Relaxed structures: Fm-3m NaBr(100) on P4/nmm BaZrN2(001)

5 cells of NaBr(100) on 5 of BaZrN2(001), with [03-1] along [120]; the film is strained by −0.1% and −0.1% in the plane and +0.3% along its normal. The learned potential PET-MAD placed the film on the substrate, for up to three pairs of terminations. DFT then relaxed up to 6 Å on each side of the interface, with the rest of the substrate held and the rest of the film rigid, and the same atoms of each slab alone.

The interface (30 Ba, 35 Br, 60 N, 35 Na and 30 Zr atoms), relaxed in r2SCAN+rVV10:
190
Lattice="4.1627 8.3253 0 -8.3253 4.1627 0 0 0 57.6" pbc="T T F"
Ba -4.155 2.078 6.763
Ba 0.007 2.078 6.763
Ba -4.155 6.241 6.763
Ba 0.008 6.241 6.763
Ba -4.155 10.404 6.763
N -6.248 4.157 7.111
N -2.086 4.157 7.111
N 2.077 4.157 7.111
N -2.085 8.32 7.111
N 2.077 8.32 7.111
Zr -6.243 4.161 9.087
Zr -2.081 4.161 9.087
Zr -6.243 8.323 9.087
Zr -2.081 8.323 9.087
Zr 2.082 8.323 9.087
N -2.082 2.079 9.824
N -4.16 4.159 9.821
N 0.002 4.159 9.821
N -6.244 6.242 9.824
N -2.082 6.242 9.824
N 2.081 6.242 9.824
N -4.16 8.322 9.821
N 0.002 8.322 9.821
N -2.082 10.404 9.824
N -4.16 12.485 9.821
Zr -4.163 2.081 10.544
Zr 0 2.081 10.544
Zr -4.163 6.244 10.544
Zr 0 6.244 10.544
Zr -4.163 10.406 10.544
N -4.163 2.081 12.534
N 0 2.081 12.534
N -4.163 6.244 12.534
N 0 6.244 12.534
N -4.163 10.407 12.534
Ba -6.244 4.163 12.717
Ba -2.081 4.163 12.717
Ba 2.081 4.163 12.717
Ba -2.081 8.325 12.717
Ba 2.081 8.325 12.717
Ba -4.163 2.081 15.262
Ba 0 2.081 15.262
Ba -4.163 6.244 15.262
Ba 0 6.244 15.262
Ba -4.163 10.407 15.262
N -6.244 4.163 15.444
N -2.081 4.163 15.444
N 2.081 4.163 15.444
N -2.081 8.325 15.444
N 2.081 8.325 15.444
Zr -6.244 4.163 17.436
Zr -2.081 4.163 17.436
Zr 2.081 4.163 17.436
Zr -2.081 8.325 17.436
Zr 2.081 8.325 17.436
N 0 0 18.17
N -2.081 2.081 18.17
N -4.163 4.163 18.17
N 0 4.163 18.17
N -6.244 6.244 18.17
N -2.081 6.244 18.17
N 2.081 6.244 18.17
N -4.163 8.325 18.17
N 0 8.325 18.17
N -2.081 10.407 18.17
Zr -4.163 2.081 18.904
Zr 0 2.081 18.904
Zr -4.163 6.244 18.904
Zr 0 6.244 18.904
Zr -4.163 10.407 18.904
N -4.163 2.081 20.895
N 0 2.081 20.895
N -4.163 6.244 20.895
N 0 6.244 20.895
N -4.163 10.407 20.895
Ba -6.244 4.163 21.078
Ba -2.081 4.163 21.078
Ba 2.081 4.163 21.078
Ba -2.081 8.325 21.078
Ba 2.081 8.325 21.078
Ba -4.163 2.081 23.623
Ba 0 2.081 23.623
Ba -4.163 6.244 23.623
Ba 0 6.244 23.623
Ba -4.163 10.407 23.623
N -6.244 4.163 23.806
N -2.081 4.163 23.806
N 2.081 4.163 23.806
N -2.081 8.325 23.806
N 2.081 8.325 23.806
Zr -6.25 4.155 25.799
Zr -2.082 4.162 25.784
Zr -6.239 8.332 25.799
Zr -2.089 8.332 25.799
Zr 2.088 8.32 25.799
N -2.076 2.077 26.501
N -4.167 4.156 26.5
N 0.004 4.167 26.498
N -6.244 6.244 26.505
N -2.088 6.248 26.497
N -0.001 8.325 26.505
N 2.094 6.248 26.572
N -4.167 8.339 26.575
N -2.096 10.403 26.576
N -4.159 12.474 26.573
Zr -4.162 6.229 27.247
Zr -0.014 6.243 27.247
Zr -4.15 2.081 27.25
Zr 0 2.094 27.25
Zr -4.165 10.407 27.335
N 0.061 2.164 29.217
N -4.217 6.176 29.215
N -0.079 6.309 29.214
N 0.073 10.357 29.218
N -4.166 10.413 29.353
Ba -6.281 4.229 29.485
Ba -2.08 4.152 29.509
Ba -6.199 8.218 29.491
Ba 1.984 8.27 29.492
Ba -2.005 8.351 29.484
Na -4.182 10.41 31.853
Br -7.913 4.935 32.816
Br 1.285 6.695 32.818
Br -4.638 7.564 32.818
Br -1.344 9.97 32.816
Br -2.113 4.171 32.942
Na 0.769 3.686 33.056
Na -4.995 4.653 33.065
Na -1.63 7.052 33.066
Na 1.566 9.613 33.056
Na 0.369 0.772 35.838
Na 1.283 6.654 35.839
Na -4.601 7.567 35.842
Na -1.349 10.01 35.841
Br 0.785 3.725 35.906
Na -2.115 4.168 35.941
Br -5.015 4.614 35.909
Br -1.671 7.07 35.909
Br 1.602 9.594 35.906
Br -4.196 10.413 35.93
Br 0.382 0.839 38.845
Na 0.798 3.753 38.845
Br -2.115 4.169 38.845
Na -5.029 4.586 38.845
Br 1.215 6.667 38.845
Na -1.699 7.083 38.845
Br -4.613 7.5 38.845
Na 1.631 9.581 38.845
Br -1.283 9.997 38.845
Na -4.197 10.413 38.845
Na 0.382 0.839 41.798
Br 0.798 3.753 41.798
Na -2.115 4.169 41.798
Br -5.029 4.586 41.798
Na 1.215 6.667 41.798
Br -1.699 7.083 41.798
Na -4.613 7.5 41.798
Br 1.631 9.581 41.798
Na -1.283 9.997 41.798
Br -4.197 10.413 41.798
Br 0.382 0.839 44.75
Na 0.798 3.753 44.75
Br -2.115 4.169 44.75
Na -5.029 4.586 44.75
Br 1.215 6.667 44.75
Na -1.699 7.083 44.75
Br -4.613 7.5 44.75
Na 1.631 9.581 44.75
Br -1.283 9.997 44.75
Na -4.197 10.413 44.75
Na 0.394 0.843 47.722
Br 0.801 3.751 47.686
Na -2.104 4.173 47.722
Br -5.026 4.584 47.686
Na 1.226 6.671 47.722
Br -1.696 7.081 47.686
Na -4.601 7.504 47.722
Br 1.634 9.579 47.686
Na -1.271 10.001 47.722
Br -4.194 10.411 47.686
Na 0.804 3.752 50.585
Na -5.023 4.585 50.585
Na -1.693 7.082 50.585
Na 1.637 9.58 50.585
Na -4.191 10.412 50.585
Br 0.387 0.835 50.717
Br -2.11 4.165 50.717
Br 1.22 6.663 50.717
Br -4.608 7.496 50.717
Br -1.278 9.993 50.717

The strained slab of Fm-3m NaBr(100) alone (35 Br and 35 Na atoms), relaxed in r2SCAN+rVV10:
70
Lattice="4.1627 8.3253 0 -8.3253 4.1627 0 0 0 32" pbc="T T F"
Br 0.379 0.837 7.083
Br -2.116 4.168 7.086
Br 1.214 6.663 7.083
Br -4.612 7.498 7.083
Br -1.284 9.998 7.083
Na 0.797 3.75 7.218
Na -5.029 4.591 7.219
Na -1.694 7.083 7.218
Na 1.627 9.583 7.22
Na -4.196 10.414 7.213
Na 0.377 0.838 10.07
Br 0.793 3.752 10.114
Na -2.119 4.169 10.074
Br -5.036 4.584 10.113
Na 1.212 6.666 10.069
Br -1.704 7.082 10.113
Na -4.617 7.501 10.069
Br 1.625 9.579 10.114
Na -1.291 9.997 10.069
Br -4.203 10.412 10.112
Br 0.372 0.84 13.046
Na 0.789 3.753 13.046
Br -2.125 4.17 13.046
Na -5.039 4.586 13.046
Br 1.205 6.667 13.046
Na -1.709 7.084 13.046
Br -4.623 7.5 13.046
Na 1.621 9.581 13.046
Br -1.292 9.997 13.046
Na -4.206 10.414 13.046
Na 0.372 0.84 15.998
Br 0.789 3.753 15.998
Na -2.125 4.17 15.998
Br -5.039 4.586 15.998
Na 1.205 6.667 15.998
Br -1.709 7.084 15.998
Na -4.623 7.5 15.998
Br 1.621 9.581 15.998
Na -1.292 9.997 15.998
Br -4.206 10.414 15.998
Br 0.372 0.84 18.951
Na 0.789 3.753 18.951
Br -2.125 4.17 18.951
Na -5.039 4.586 18.951
Br 1.205 6.667 18.951
Na -1.709 7.084 18.951
Br -4.623 7.5 18.951
Na 1.621 9.581 18.951
Br -1.292 9.997 18.951
Na -4.206 10.414 18.951
Na 0.384 0.844 21.922
Br 0.792 3.751 21.887
Na -2.113 4.174 21.922
Br -5.036 4.584 21.887
Na 1.217 6.671 21.922
Br -1.706 7.082 21.887
Na -4.611 7.504 21.922
Br 1.624 9.579 21.887
Na -1.281 10.001 21.922
Br -4.204 10.412 21.887
Na 0.795 3.752 24.786
Na -5.033 4.585 24.786
Na -1.703 7.083 24.786
Na 1.627 9.58 24.786
Na -4.2 10.413 24.786
Br 0.378 0.836 24.917
Br -2.12 4.166 24.917
Br 1.21 6.663 24.917
Br -4.617 7.496 24.917
Br -1.287 9.994 24.917
